Relaxed structures from a DFT study of the etch step (*Si)2(*SiH)Si(NH2) + HCl(g) → (*Si)2SiCl(NH2) + *SiH2 (HCl breaking the Si-Si dimer bond) on Si(100)-(2×1), with one H on each dimer atom

They can include metastable forms, forms that only their symmetry keeps from distorting, and reference structures, such as a clean host or a free molecule. Many lattices were held, and may come from another functional. Learned potentials proposed many of the starting structures, and made any amorphous part.

A slab (1 Cl, 26 H, 1 N and 56 Si atoms), relaxed in r2SCAN+rVV10 with the first 32 atoms held:
84
Lattice="10.8715 0 0 0 10.8715 0 0 0 25" pbc="T T F"
H 0.806 0.806 6.005
H 6.239 0.804 6
H 1.912 1.912 6.005
H 7.35 1.914 6
H 3.524 3.524 6.005
H 8.957 3.522 6
H 4.63 4.63 6.005
H 10.068 4.632 6
H 0.804 6.239 6
H 6.242 6.242 6.005
H 7.348 7.348 6.005
H 1.914 7.35 6
H 3.522 8.957 6
H 8.959 8.959 6.005
H 4.632 10.068 6
H 10.066 10.066 6.005
Si 0 0 6.928
Si 5.436 0 6.928
Si 2.718 2.718 6.928
Si 8.154 2.718 6.928
Si 0 5.436 6.928
Si 5.436 5.436 6.928
Si 2.718 8.154 6.928
Si 8.154 8.154 6.928
Si 4.077 1.359 8.287
Si 9.513 1.359 8.287
Si 1.359 4.077 8.287
Si 6.795 4.077 8.287
Si 4.077 6.795 8.287
Si 9.513 6.795 8.287
Si 1.359 9.513 8.287
Si 6.795 9.513 8.287
Si 8.13 0.027 9.642
Si 5.461 2.698 9.644
Si 10.843 2.743 9.64
Si 8.17 5.413 9.642
Si 2.7 5.458 9.643
Si 0.026 8.132 9.641
Si 5.413 8.171 9.643
Si 2.742 10.844 9.64
Si 1.354 1.356 10.903
Si 4.087 4.085 10.923
Si 6.79 6.79 10.925
Si 9.512 9.513 10.909
Si 6.797 1.366 11.086
Si 9.501 4.074 11.08
Si 1.365 6.796 11.08
Si 4.08 9.508 11.079
Si 10.87 0.001 12.224
Si 2.725 2.706 12.207
Si 8.155 8.155 12.22
Si 5.446 5.429 12.266
Si 8.146 2.728 12.502
Si 10.856 5.446 12.462
Si 2.724 8.152 12.488
Si 5.442 10.865 12.47
Si 9.585 1.277 13.721
Si 4.008 1.432 13.696
Si 1.411 3.987 13.673
Si 9.418 6.864 13.712
Si 6.868 9.423 13.708
Si 1.281 9.59 13.715
Si 6.727 4.163 13.783
Si 4.176 6.743 13.757
Si 3.229 4.882 14.846
Si 2.225 0.505 14.922
Si 0.516 2.2 14.922
Si 10.359 8.654 14.919
Si 8.654 10.356 14.932
Si 4.934 3.186 14.966
Si 7.661 5.958 15.005
Si 5.966 7.666 15.002
H 2.601 0.141 16.32
H 0.161 2.605 16.319
H 5.225 2.725 16.346
H 5.58 8.186 16.336
H 10.746 8.269 16.313
H 8.282 10.727 16.329
H 8.169 5.593 16.352
N 2.706 5.332 16.576
H 2.174 6.199 16.63
H 2.165 4.603 17.038
H 3.686 5.452 17.105
Cl 5.425 5.46 17.465

A slab (1 Cl, 26 H, 1 N and 56 Si atoms), relaxed in r2SCAN+rVV10 with the first 32 atoms held:
84
Lattice="10.8715 0 0 0 10.8715 0 0 0 25" pbc="T T F"
H 0.806 0.806 6.005
H 6.239 0.804 6
H 1.912 1.912 6.005
H 7.35 1.914 6
H 3.524 3.524 6.005
H 8.957 3.522 6
H 4.63 4.63 6.005
H 10.068 4.632 6
H 0.804 6.239 6
H 6.242 6.242 6.005
H 7.348 7.348 6.005
H 1.914 7.35 6
H 3.522 8.957 6
H 8.959 8.959 6.005
H 4.632 10.068 6
H 10.066 10.066 6.005
Si 0 0 6.928
Si 5.436 0 6.928
Si 2.718 2.718 6.928
Si 8.154 2.718 6.928
Si 0 5.436 6.928
Si 5.436 5.436 6.928
Si 2.718 8.154 6.928
Si 8.154 8.154 6.928
Si 4.077 1.359 8.287
Si 9.513 1.359 8.287
Si 1.359 4.077 8.287
Si 6.795 4.077 8.287
Si 4.077 6.795 8.287
Si 9.513 6.795 8.287
Si 1.359 9.513 8.287
Si 6.795 9.513 8.287
Si 8.13 0.023 9.642
Si 5.46 2.693 9.642
Si 10.849 2.742 9.642
Si 8.176 5.413 9.641
Si 2.695 5.458 9.643
Si 0.023 8.129 9.642
Si 5.412 8.177 9.642
Si 2.74 10.852 9.642
Si 1.361 1.363 10.918
Si 4.076 4.073 10.914
Si 6.795 6.795 10.914
Si 9.511 9.51 10.914
Si 6.796 1.358 11.083
Si 9.511 4.076 11.08
Si 1.358 6.793 11.082
Si 4.076 9.515 11.078
Si 2.722 2.718 12.238
Si 5.439 5.428 12.224
Si 8.155 8.15 12.231
Si 0 10.869 12.225
Si 8.159 2.714 12.483
Si 10.87 5.432 12.482
Si 2.717 8.157 12.475
Si 5.437 10.868 12.483
Si 9.594 1.278 13.72
Si 4.004 1.429 13.728
Si 1.435 4.002 13.725
Si 6.723 4.149 13.718
Si 4.153 6.718 13.702
Si 9.438 6.869 13.723
Si 6.874 9.435 13.722
Si 1.28 9.587 13.716
Si 2.21 0.499 14.939
Si 0.51 2.205 14.941
Si 4.908 3.249 14.913
Si 7.645 5.94 14.937
Si 5.942 7.641 14.929
Si 10.369 8.657 14.941
Si 8.666 10.361 14.939
Si 3.188 4.979 14.956
H 2.586 0.1 16.326
H 0.123 2.578 16.334
H 5.31 2.871 16.314
H 8.015 5.565 16.334
H 5.556 8.012 16.325
H 10.746 8.284 16.335
H 8.289 10.739 16.333
N 2.669 5.57 16.492
H 3.253 6.237 16.979
H 2.245 4.93 17.151
H 3.931 2.699 17.562
Cl 2.937 2.574 18.375

A slab (1 Cl, 26 H, 1 N and 56 Si atoms), relaxed in r2SCAN+rVV10 with the first 32 atoms held:
84
Lattice="10.8715 0 0 0 10.8715 0 0 0 25" pbc="T T F"
H 0.806 0.806 6.005
H 6.239 0.804 6
H 1.912 1.912 6.005
H 7.35 1.914 6
H 3.524 3.524 6.005
H 8.957 3.522 6
H 4.63 4.63 6.005
H 10.068 4.632 6
H 0.804 6.239 6
H 6.242 6.242 6.005
H 7.348 7.348 6.005
H 1.914 7.35 6
H 3.522 8.957 6
H 8.959 8.959 6.005
H 4.632 10.068 6
H 10.066 10.066 6.005
Si 0 0 6.928
Si 5.436 0 6.928
Si 2.718 2.718 6.928
Si 8.154 2.718 6.928
Si 0 5.436 6.928
Si 5.436 5.436 6.928
Si 2.718 8.154 6.928
Si 8.154 8.154 6.928
Si 4.077 1.359 8.287
Si 9.513 1.359 8.287
Si 1.359 4.077 8.287
Si 6.795 4.077 8.287
Si 4.077 6.795 8.287
Si 9.513 6.795 8.287
Si 1.359 9.513 8.287
Si 6.795 9.513 8.287
Si 8.13 0.023 9.642
Si 5.46 2.693 9.642
Si 10.849 2.741 9.642
Si 8.176 5.413 9.641
Si 2.695 5.458 9.642
Si 0.023 8.129 9.642
Si 5.412 8.177 9.642
Si 2.74 10.852 9.642
Si 1.36 1.362 10.918
Si 4.076 4.073 10.913
Si 6.795 6.795 10.914
Si 9.511 9.511 10.914
Si 6.796 1.358 11.083
Si 9.511 4.076 11.08
Si 1.358 6.794 11.082
Si 4.076 9.515 11.078
Si 2.722 2.718 12.237
Si 5.439 5.428 12.224
Si 8.155 8.151 12.231
Si 0.001 10.869 12.226
Si 8.159 2.714 12.483
Si 10.869 5.432 12.481
Si 2.718 8.158 12.475
Si 5.437 10.869 12.482
Si 9.595 1.278 13.72
Si 4.004 1.43 13.727
Si 1.435 4.003 13.723
Si 6.723 4.15 13.718
Si 4.154 6.719 13.702
Si 9.438 6.87 13.722
Si 6.875 9.436 13.721
Si 1.281 9.588 13.717
Si 2.211 0.5 14.94
Si 0.511 2.207 14.941
Si 4.908 3.251 14.912
Si 7.646 5.941 14.936
Si 5.942 7.642 14.929
Si 10.369 8.657 14.941
Si 8.667 10.361 14.939
Si 3.187 4.981 14.954
H 2.587 0.106 16.328
H 0.125 2.581 16.333
H 5.312 2.871 16.312
H 8.016 5.566 16.334
H 5.558 8.013 16.325
H 10.745 8.283 16.336
H 8.289 10.738 16.333
N 2.659 5.571 16.488
H 3.254 6.214 16.993
H 2.209 4.933 17.132
H 3.952 2.731 17.566
Cl 2.981 2.601 18.405

A slab (1 Cl, 26 H, 1 N and 56 Si atoms), relaxed in r2SCAN+rVV10 with the first 32 atoms held:
84
Lattice="10.8715 0 0 0 10.8715 0 0 0 25" pbc="T T F"
H 0.806 0.806 6.006
H 6.239 0.804 6
H 1.912 1.912 6.006
H 7.35 1.914 6
H 3.524 3.524 6.006
H 8.957 3.522 6
H 4.63 4.63 6.006
H 10.068 4.632 6
H 0.804 6.239 6
H 6.242 6.242 6.006
H 7.348 7.348 6.006
H 1.914 7.35 6
H 3.522 8.957 6
H 8.959 8.959 6.006
H 4.632 10.068 6
H 10.066 10.066 6.006
Si 0 0 6.928
Si 5.436 0 6.928
Si 2.718 2.718 6.928
Si 8.154 2.718 6.928
Si 0 5.436 6.928
Si 5.436 5.436 6.928
Si 2.718 8.154 6.928
Si 8.154 8.154 6.928
Si 4.077 1.359 8.287
Si 9.513 1.359 8.287
Si 1.359 4.077 8.287
Si 6.795 4.077 8.287
Si 4.077 6.795 8.287
Si 9.513 6.795 8.287
Si 1.359 9.513 8.287
Si 6.795 9.513 8.287
Si 8.129 0.025 9.644
Si 0.002 2.734 9.643
Si 5.461 2.693 9.645
Si 8.16 5.42 9.639
Si 2.692 5.462 9.647
Si 0.022 8.132 9.642
Si 5.421 8.152 9.642
Si 2.734 10.866 9.639
Si 4.077 4.077 10.919
Si 9.511 9.513 10.915
Si 1.394 1.385 10.961
Si 9.522 4.086 11.029
Si 6.768 6.76 10.962
Si 4.069 9.504 11.029
Si 6.795 1.361 11.089
Si 1.355 6.8 11.086
Si 0.006 0.01 12.224
Si 8.144 8.147 12.226
Si 2.769 2.756 12.308
Si 5.397 5.384 12.308
Si 8.191 2.751 12.436
Si 5.405 10.835 12.435
Si 10.838 5.438 12.455
Si 2.716 8.189 12.456
Si 9.589 1.299 13.693
Si 4.031 1.383 13.747
Si 1.383 4.021 13.723
Si 6.768 4.121 13.748
Si 4.133 6.772 13.722
Si 9.426 6.878 13.722
Si 6.854 9.436 13.695
Si 1.272 9.598 13.721
H 6.821 1.331 14.866
Si 0.495 2.207 14.945
Si 5.946 7.658 14.947
Si 10.331 8.692 14.92
Si 8.642 10.384 14.89
Si 2.203 0.505 14.954
Si 5.767 2.383 14.975
Si 2.65 5.505 15.02
Si 7.646 5.948 14.955
N 1.56 6.594 15.777
H 0.106 2.58 16.338
H 0.778 6.213 16.295
H 1.941 7.385 16.281
H 5.571 8.046 16.339
H 8.283 10.745 16.293
H 2.558 0.12 16.353
H 5.583 2.566 16.431
H 8.032 5.593 16.354
H 10.601 8.424 16.362
Cl 3.699 4.464 16.498
